Relaxed structures from a DFT study of these cases:
- an inhibitor layer of butanethiol (bound by BuSH + OH* → C4H9S* + H2O) on Cu2O(100) with 5.6 bridging OH per nm² (a model of copper's native oxide)
- a full inhibitor layer of butanethiol (bound by BuSH + OH* → C4H9S* + H2O) on Cu2O(100) with 5.6 bridging OH per nm² (a model of copper's native oxide)

They can include metastable forms and reference structures, such as a clean host or a free molecule. Learned potentials proposed many of the starting structures, and made any amorphous part.

A slab (Cu64H16O40), relaxed in r2SCAN+rVV10 with the first 56 atoms held:
120
Lattice="11.9648 0 0 0 11.9648 0 0 0 30" pbc="T T F"
H 2.984 0.804 6.008
H 8.967 0.816 6.012
H 5.975 3.802 6.002
H 11.955 3.81 6.005
H 2.991 6.791 6.003
H 8.97 6.787 6
H 5.982 9.79 6.003
H 11.963 9.783 6.015
O 5.976 2.989 6.521
O 11.957 2.994 6.521
O 2.989 5.976 6.522
O 8.971 5.975 6.521
O 5.98 8.975 6.521
O 11.962 8.967 6.53
O 2.984 11.954 6.526
O 8.966 11.963 6.525
Cu 1.565 0.014 7.71
Cu 4.402 0.014 7.711
Cu 7.549 0.019 7.712
Cu 10.384 0.017 7.71
Cu 1.411 3.013 7.706
Cu 4.558 3.011 7.706
Cu 7.394 3.013 7.707
Cu 10.54 3.014 7.707
Cu 1.57 6.001 7.707
Cu 4.406 5.999 7.709
Cu 7.552 5.999 7.706
Cu 10.388 6.001 7.708
Cu 1.416 8.988 7.714
Cu 4.563 8.997 7.707
Cu 7.397 8.995 7.708
Cu 10.542 8.988 7.713
O 5.975 0.001 8.656
O 2.984 2.989 8.651
O 8.967 2.991 8.653
O 5.98 5.982 8.652
O 11.962 5.983 8.652
O 2.992 8.972 8.655
O 8.968 8.971 8.656
O 11.957 11.963 8.655
Cu 2.983 1.487 9.713
Cu 5.978 1.505 9.71
Cu 8.969 1.488 9.714
Cu 11.959 1.503 9.708
Cu 2.985 4.491 9.708
Cu 5.98 4.481 9.716
Cu 8.97 4.493 9.71
Cu 11.96 4.482 9.714
Cu 2.989 7.469 9.715
Cu 5.978 7.486 9.708
Cu 8.969 7.469 9.718
Cu 11.961 7.485 9.71
Cu 2.986 10.476 9.71
Cu 5.977 10.463 9.717
Cu 8.969 10.476 9.71
Cu 11.958 10.46 9.715
O -0.001 2.99 10.788
O 5.983 2.991 10.792
O 2.991 5.977 10.789
O 8.974 5.978 10.792
O 0 8.97 10.792
O 5.982 8.97 10.79
O 2.988 11.962 10.79
O 8.973 11.963 10.79
Cu 1.493 2.985 11.861
Cu 4.494 2.986 11.868
Cu 7.477 2.986 11.864
Cu 10.477 2.986 11.868
Cu 1.504 5.976 11.868
Cu 4.484 5.975 11.862
Cu 7.485 5.976 11.87
Cu 10.468 5.976 11.864
Cu 1.494 8.967 11.864
Cu 4.494 8.967 11.868
Cu 7.475 8.967 11.863
Cu 10.476 8.967 11.87
Cu 1.501 11.959 11.87
Cu 4.483 11.96 11.862
Cu 7.485 11.96 11.868
Cu 10.466 11.959 11.864
O 2.992 2.983 12.926
O 8.977 2.984 12.928
O 0.003 5.976 12.928
O 5.983 5.976 12.928
O 2.994 8.966 12.928
O 8.975 8.966 12.928
O 0.001 11.957 12.929
O 5.983 11.959 12.926
Cu 3.013 1.411 13.873
Cu 8.995 1.411 13.874
Cu 0.023 1.566 13.874
Cu 6.005 1.567 13.873
Cu 0.024 4.403 13.874
Cu 6.005 4.402 13.874
Cu 3.014 4.556 13.873
Cu 8.997 4.558 13.874
Cu 3.014 7.393 13.874
Cu 8.996 7.393 13.875
Cu 0.024 7.549 13.875
Cu 6.004 7.549 13.873
Cu 0.023 10.384 13.876
Cu 6.004 10.386 13.873
Cu 3.014 10.54 13.874
Cu 8.994 10.54 13.874
O 0 2.985 15.059
O 5.983 2.984 15.059
O 2.991 5.974 15.058
O 8.974 5.975 15.06
O 0.001 8.966 15.061
O 5.982 8.968 15.058
O 2.991 11.958 15.059
O 8.971 11.958 15.059
H 0.811 2.984 15.582
H 6.795 2.984 15.582
H 3.802 5.974 15.581
H 9.785 5.975 15.583
H 0.812 8.966 15.584
H 6.793 8.967 15.581
H 3.802 11.958 15.582
H 9.781 11.957 15.583

A slab (Cu64H16O40), relaxed in r2SCAN+rVV10 with the first 56 atoms held:
120
Lattice="11.9648 0 0 0 11.9648 0 0 0 30" pbc="T T F"
H 2.984 0.804 6.008
H 8.967 0.816 6.012
H 5.975 3.802 6.002
H 11.955 3.81 6.005
H 2.991 6.791 6.003
H 8.97 6.787 6
H 5.982 9.79 6.003
H 11.963 9.783 6.015
O 5.976 2.989 6.521
O 11.957 2.994 6.521
O 2.989 5.976 6.522
O 8.971 5.975 6.521
O 5.98 8.975 6.521
O 11.962 8.967 6.53
O 2.984 11.954 6.526
O 8.966 11.963 6.525
Cu 1.565 0.014 7.71
Cu 4.402 0.014 7.711
Cu 7.549 0.019 7.712
Cu 10.384 0.017 7.71
Cu 1.411 3.013 7.706
Cu 4.558 3.011 7.706
Cu 7.394 3.013 7.707
Cu 10.54 3.014 7.707
Cu 1.57 6.001 7.707
Cu 4.406 5.999 7.709
Cu 7.552 5.999 7.706
Cu 10.388 6.001 7.708
Cu 1.416 8.988 7.714
Cu 4.563 8.997 7.707
Cu 7.397 8.995 7.708
Cu 10.542 8.988 7.713
O 5.975 0.001 8.656
O 2.984 2.989 8.651
O 8.967 2.991 8.653
O 5.98 5.982 8.652
O 11.962 5.983 8.652
O 2.992 8.972 8.655
O 8.968 8.971 8.656
O 11.957 11.963 8.655
Cu 2.983 1.487 9.713
Cu 5.978 1.505 9.71
Cu 8.969 1.488 9.714
Cu 11.959 1.503 9.708
Cu 2.985 4.491 9.708
Cu 5.98 4.481 9.716
Cu 8.97 4.493 9.71
Cu 11.96 4.482 9.714
Cu 2.989 7.469 9.715
Cu 5.978 7.486 9.708
Cu 8.969 7.469 9.718
Cu 11.961 7.485 9.71
Cu 2.986 10.476 9.71
Cu 5.977 10.463 9.717
Cu 8.969 10.476 9.71
Cu 11.958 10.46 9.715
O 0.002 2.989 10.788
O 5.99 2.99 10.791
O 2.985 5.977 10.788
O 8.97 5.978 10.793
O 0 8.97 10.793
O 5.988 8.971 10.789
O 2.982 11.963 10.792
O 8.956 11.963 10.792
Cu 4.474 0 11.864
Cu 1.494 2.985 11.862
Cu 4.5 2.992 11.864
Cu 7.483 2.989 11.865
Cu 10.48 2.987 11.868
Cu 1.496 5.976 11.866
Cu 4.479 5.978 11.86
Cu 7.481 5.978 11.871
Cu 10.462 5.976 11.866
Cu 1.496 8.969 11.863
Cu 4.5 8.966 11.865
Cu 7.479 8.965 11.864
Cu 10.477 8.965 11.87
Cu 1.496 11.96 11.875
Cu 7.472 11.963 11.876
Cu 10.452 11.959 11.861
O 2.998 2.988 12.92
O 8.981 2.986 12.931
O 5.977 5.983 12.927
O 11.963 5.976 12.929
O 2.999 8.966 12.924
O 8.977 8.966 12.931
O 5.97 11.962 12.934
O 11.953 11.958 12.926
Cu 2.98 1.414 13.864
Cu 8.984 1.411 13.874
Cu 0.006 1.568 13.872
Cu 6.01 1.568 13.879
Cu 0.012 4.403 13.874
Cu 6.009 4.409 13.873
Cu 2.998 4.56 13.87
Cu 8.992 4.56 13.877
Cu 2.996 7.394 13.874
Cu 8.991 7.393 13.878
Cu 0.009 7.549 13.874
Cu 6.005 7.554 13.876
Cu 0.009 10.385 13.873
Cu 6 10.391 13.88
Cu 2.973 10.539 13.869
Cu 8.989 10.54 13.875
O 5.998 2.991 15.059
O 11.949 2.985 15.059
O 2.961 5.975 15.058
O 8.964 5.976 15.065
O 5.982 8.971 15.064
O 11.946 8.967 15.059
O 2.916 11.96 15.051
O 8.957 11.958 15.06
H 0.794 2.985 15.584
H 6.813 2.993 15.577
H 3.766 5.975 15.59
H 9.774 5.976 15.59
H 0.791 8.965 15.585
H 6.796 8.972 15.583
H 3.715 11.958 15.591
H 9.766 11.96 15.586

A slab (C28Cu64H72O33S7), relaxed in r2SCAN+rVV10 with the first 56 atoms held:
204
Lattice="11.9648 0 0 0 11.9648 0 0 0 30" pbc="T T F"
H 2.984 0.804 6.008
H 8.967 0.816 6.012
H 5.975 3.802 6.002
H 11.955 3.81 6.005
H 2.991 6.791 6.003
H 8.97 6.787 6
H 5.982 9.79 6.003
H 11.963 9.783 6.015
O 5.976 2.989 6.521
O 11.957 2.994 6.521
O 2.989 5.976 6.522
O 8.971 5.975 6.521
O 5.98 8.975 6.521
O 11.962 8.967 6.53
O 2.984 11.954 6.526
O 8.966 11.963 6.525
Cu 1.565 0.014 7.71
Cu 4.402 0.014 7.711
Cu 7.549 0.019 7.712
Cu 10.384 0.017 7.71
Cu 1.411 3.013 7.706
Cu 4.558 3.011 7.706
Cu 7.394 3.013 7.707
Cu 10.54 3.014 7.707
Cu 1.57 6.001 7.707
Cu 4.406 5.999 7.709
Cu 7.552 5.999 7.706
Cu 10.388 6.001 7.708
Cu 1.416 8.988 7.714
Cu 4.563 8.997 7.707
Cu 7.397 8.995 7.708
Cu 10.542 8.988 7.713
O 5.975 0.001 8.656
O 2.984 2.989 8.651
O 8.967 2.991 8.653
O 5.98 5.982 8.652
O 11.962 5.983 8.652
O 2.992 8.972 8.655
O 8.968 8.971 8.656
O 11.957 11.963 8.655
Cu 2.983 1.487 9.713
Cu 5.978 1.505 9.71
Cu 8.969 1.488 9.714
Cu 11.959 1.503 9.708
Cu 2.985 4.491 9.708
Cu 5.98 4.481 9.716
Cu 8.97 4.493 9.71
Cu 11.96 4.482 9.714
Cu 2.989 7.469 9.715
Cu 5.978 7.486 9.708
Cu 8.969 7.469 9.718
Cu 11.961 7.485 9.71
Cu 2.986 10.476 9.71
Cu 5.977 10.463 9.717
Cu 8.969 10.476 9.71
Cu 11.958 10.46 9.715
O 0.018 2.99 10.784
O 5.953 2.991 10.783
O 3.005 5.977 10.791
O 8.986 5.979 10.793
O 0.011 8.969 10.796
O 5.988 8.969 10.795
O 2.977 11.962 10.795
O 8.977 11.962 10.792
Cu 7.469 2.983 11.817
Cu 1.495 2.975 11.87
Cu 4.478 2.971 11.878
Cu 10.499 2.976 11.857
Cu 1.526 5.981 11.876
Cu 4.503 5.969 11.854
Cu 7.508 5.977 11.881
Cu 10.486 5.989 11.851
Cu 1.509 8.985 11.861
Cu 4.519 8.983 11.9
Cu 7.485 8.969 11.863
Cu 10.497 8.98 11.884
Cu 1.501 11.963 11.889
Cu 4.472 11.956 11.861
Cu 7.496 11.95 11.877
Cu 10.464 11.952 11.869
O 11.955 0.001 12.929
O 2.979 2.953 12.932
O 8.973 2.956 12.861
O 0.015 5.985 12.909
O 5.998 5.971 12.916
O 2.999 9.013 12.926
O 8.987 8.994 12.917
O 5.979 11.94 12.906
Cu 6.109 1.548 13.849
Cu 6.103 4.375 13.834
Cu 9.205 4.522 13.834
Cu 3.196 1.406 13.946
Cu 9.101 1.384 13.851
Cu 0.151 1.557 13.939
Cu 0.138 4.404 13.892
Cu 3.23 4.509 13.917
Cu 3.194 7.423 13.885
Cu 9.11 7.403 13.881
Cu 0.227 7.537 13.913
Cu 6.106 7.563 13.894
Cu 0.21 10.399 13.91
Cu 6.139 10.371 13.903
Cu 9.057 10.561 13.931
Cu 3.166 10.557 13.965
O 6.316 2.965 15.022
H 7.244 2.965 15.296
S 9.492 0.035 15.448
S 0.598 3.007 15.435
S 9.502 5.946 15.388
S 3.723 5.983 15.364
S 0.658 8.973 15.424
S 6.614 8.962 15.427
S 3.661 0.013 15.483
H 7.118 5.789 15.789
H 10.3 8.745 16.092
H 7.165 11.813 16.143
H 10.265 2.79 16.159
H 1.463 5.73 16.198
H 4.317 8.783 16.183
H 1.353 11.819 16.21
C 7.995 5.848 16.442
C 11.224 8.986 16.624
C 2.293 0.086 16.718
C 8.094 0.124 16.65
C 11.193 3.064 16.666
C 2.42 5.981 16.663
C 5.26 9.028 16.677
H 8.234 3.751 16.853
H 8.015 1.169 16.96
H 11.107 4.108 16.979
H 7.937 6.798 16.974
H 2.354 7.007 17.033
H 11.14 10.013 16.986
H 5.204 10.068 17.002
H 2.248 1.124 17.052
H 11.546 6.996 17.348
H 2.829 3.994 17.356
H 5.892 4.539 17.423
C 8.028 4.678 17.404
H 11.501 1.113 17.495
H 5.495 7.06 17.487
H 2.593 10.079 17.504
H 8.391 10.145 17.495
C 11.467 2.15 17.844
C 2.775 5.008 17.771
C 11.478 8.011 17.756
C 5.538 8.094 17.84
C 8.376 11.185 17.838
C 2.543 11.106 17.878
H 8.86 4.794 18.108
C 6.707 4.544 18.155
H 3.774 5.242 18.155
H 0.482 8.231 18.222
H 6.558 8.261 18.209
H 9.38 11.402 18.223
H 0.491 2.376 18.261
H 9.411 7.885 18.33
H 3.519 11.331 18.327
H 6.66 2.396 18.366
H 9.425 2.067 18.515
H 0.771 4.809 18.527
H 0.488 10.974 18.494
H 3.534 8.126 18.62
H 6.353 11.16 18.575
H 6.566 5.429 18.784
C 10.379 8.068 18.812
C 10.411 2.298 18.935
C 1.768 5.051 18.914
C 1.457 11.217 18.944
C 6.629 3.284 19.002
C 4.552 8.3 18.986
C 7.36 11.353 18.963
H 10.325 9.082 19.224
H 1.382 0.294 19.274
H 7.36 0.431 19.299
H 10.364 3.347 19.251
H 1.7 6.075 19.301
H 4.583 9.348 19.302
H 10.643 6.044 19.542
H 5.698 3.242 19.574
H 2.226 3.073 19.678
H 7.461 3.224 19.71
H 7.663 9.39 19.842
H 10.727 0.362 19.867
H 4.741 6.345 19.915
C 10.595 7.063 19.935
H 1.753 9.268 19.86
C 2.131 4.099 20.045
C 10.673 1.416 20.148
C 7.647 10.439 20.147
C 4.826 7.401 20.183
C 1.701 10.32 20.15
H 3.089 4.375 20.493
H 11.535 7.256 20.458
H 11.621 1.677 20.625
H 5.835 7.563 20.572
H 2.644 10.571 20.642
H 8.622 10.667 20.586
H 9.788 7.102 20.67
H 1.378 4.105 20.835
H 9.882 1.523 20.894
H 0.902 10.423 20.888
H 6.895 10.549 20.93
H 4.121 7.595 20.995
